Relaxed surfaces of CaWO4 (I41/a)

Miller indices refer to the conventional cell with roughly a = 5.2 Å, c = 11.4 Å. A slab's termination, or an adsorbate's site, needn't be the most stable one. Unless it was free, the lattice is the bulk crystal's, which may come from another functional.

A (112) slab with CO added as an adsorbate (1 C, 6 Ca, 25 O and 6 W atoms), relaxed in r2SCAN with the first 11 atoms held:
38
Lattice="6.7752 0 0 0 7.4148 0 0 0 24.7433" pbc="T T F"
O 3.529 0.775 6.306
O 6.58 0.48 7.224
O 2.022 6.089 7.417
O 6.167 4.958 7.608
W 3.717 0.975 7.994
W 0.389 6.419 8.004
Ca 0.209 2.67 8.121
O 4.68 2.507 8.169
Ca 3.852 4.78 8.158
O 2.103 1.378 8.697
O 4.411 6.907 8.813
O 1.701 4.229 9.311
O 0.386 6.717 9.794
O 4.472 4.252 10.347
O 6.69 2.462 10.435
O 4.073 1.362 10.896
Ca 1.672 0.885 11.108
W 1.669 4.62 11.059
Ca 5.095 6.531 11.136
W 5.092 2.798 11.183
O 2.687 6.055 11.354
O 0.069 4.943 11.805
O 2.29 3.167 11.897
O 6.386 0.696 12.457
O 5.062 3.184 12.931
O 2.357 0.509 13.444
O 4.658 6.047 13.534
Ca 2.925 2.643 14.079
Ca 6.54 4.737 14.145
O 2.085 4.91 14.081
W 6.385 0.999 14.246
W 3.052 6.438 14.251
O 0.615 2.452 14.639
O 4.755 1.337 14.841
O 0.192 6.943 15.038
O 3.264 6.625 15.943
C 5.459 4.721 16.707
O 5.228 4.842 17.798

A (112) slab with CO added as an adsorbate (1 C, 6 Ca, 25 O and 6 W atoms), relaxed in r2SCAN with the first 11 atoms held:
38
Lattice="6.7752 0 0 0 7.4148 0 0 0 24.7433" pbc="T T F"
O 3.529 0.775 6.306
O 6.58 0.48 7.224
O 2.022 6.089 7.417
O 6.167 4.958 7.608
W 3.717 0.975 7.994
W 0.389 6.419 8.004
Ca 0.209 2.67 8.121
O 4.68 2.507 8.169
Ca 3.852 4.78 8.158
O 2.103 1.378 8.697
O 4.411 6.907 8.813
O 1.703 4.226 9.316
O 0.386 6.72 9.793
O 4.466 4.25 10.35
O 6.684 2.455 10.434
O 4.073 1.358 10.898
Ca 1.673 0.888 11.112
W 1.677 4.62 11.063
Ca 5.096 6.531 11.127
W 5.089 2.796 11.184
O 2.689 6.063 11.347
O 0.066 4.936 11.792
O 2.293 3.163 11.897
O 6.394 0.68 12.456
O 5.067 3.173 12.936
O 2.349 0.514 13.454
O 4.654 6.022 13.524
O 2.06 4.926 14.016
Ca 2.924 2.649 14.111
Ca 6.543 4.734 14.1
W 6.385 0.978 14.245
W 3.048 6.431 14.235
O 0.587 2.451 14.656
O 4.744 1.282 14.821
O 0.185 6.917 15.033
O 3.241 6.565 15.936
C 3.218 3.559 16.749
O 3.238 3.81 17.842

A (112) slab with H2O added as an adsorbate (6 Ca, 2 H, 25 O and 6 W atoms), relaxed in r2SCAN with the first 11 atoms held:
39
Lattice="6.7752 0 0 0 7.4148 0 0 0 24.7433" pbc="T T F"
O 3.529 0.775 6.306
O 6.58 0.48 7.224
O 2.022 6.089 7.417
O 6.167 4.958 7.608
W 3.717 0.975 7.994
W 0.389 6.419 8.004
Ca 0.209 2.67 8.121
O 4.68 2.507 8.169
Ca 3.852 4.78 8.158
O 2.103 1.378 8.697
O 4.411 6.907 8.813
O 1.699 4.23 9.336
O 0.384 6.724 9.791
O 4.464 4.259 10.343
O 6.68 2.436 10.424
O 4.073 1.351 10.886
Ca 1.678 0.895 11.116
W 1.676 4.622 11.083
Ca 5.107 6.532 11.116
W 5.086 2.794 11.16
O 2.674 6.08 11.363
O 0.057 4.915 11.796
O 2.31 3.166 11.91
O 6.432 0.653 12.47
O 5.082 3.137 12.913
O 2.362 0.54 13.505
O 4.625 6.028 13.459
O 2.036 4.948 13.988
Ca 2.999 2.704 14.127
Ca 6.472 4.688 14.156
W 3.048 6.427 14.215
W 6.421 0.962 14.255
O 0.616 2.433 14.686
O 4.773 1.251 14.83
O 0.194 6.896 15.055
O 4.57 4.067 15.782
O 3.327 6.449 15.932
H 4.164 4.904 16.126
H 4.801 3.506 16.53

A (112) slab (6 Ca, 24 O and 6 W atoms), relaxed in r2SCAN with the first 11 atoms held:
36
Lattice="6.7752 0 0 0 7.4148 0 0 0 24.7433" pbc="T T F"
O 3.529 0.775 6.306
O 6.58 0.48 7.224
O 2.022 6.089 7.417
O 6.167 4.958 7.608
W 3.717 0.975 7.994
W 0.389 6.419 8.004
Ca 0.209 2.67 8.121
O 4.68 2.507 8.169
Ca 3.852 4.78 8.158
O 2.103 1.378 8.697
O 4.411 6.907 8.813
O 1.702 4.228 9.309
O 0.386 6.718 9.794
O 4.472 4.25 10.347
O 6.692 2.47 10.436
O 4.072 1.364 10.898
Ca 1.671 0.889 11.107
W 1.67 4.621 11.057
Ca 5.091 6.533 11.136
W 5.093 2.799 11.187
O 2.69 6.056 11.345
O 0.071 4.952 11.808
O 2.289 3.17 11.897
O 6.377 0.705 12.449
O 5.062 3.193 12.934
O 2.349 0.513 13.433
O 4.658 6.043 13.548
Ca 2.911 2.641 14.085
Ca 6.554 4.751 14.123
O 2.081 4.913 14.077
W 6.375 1 14.24
W 3.045 6.446 14.252
O 0.596 2.461 14.636
O 4.741 1.33 14.827
O 0.184 6.94 15.02
O 3.235 6.645 15.939
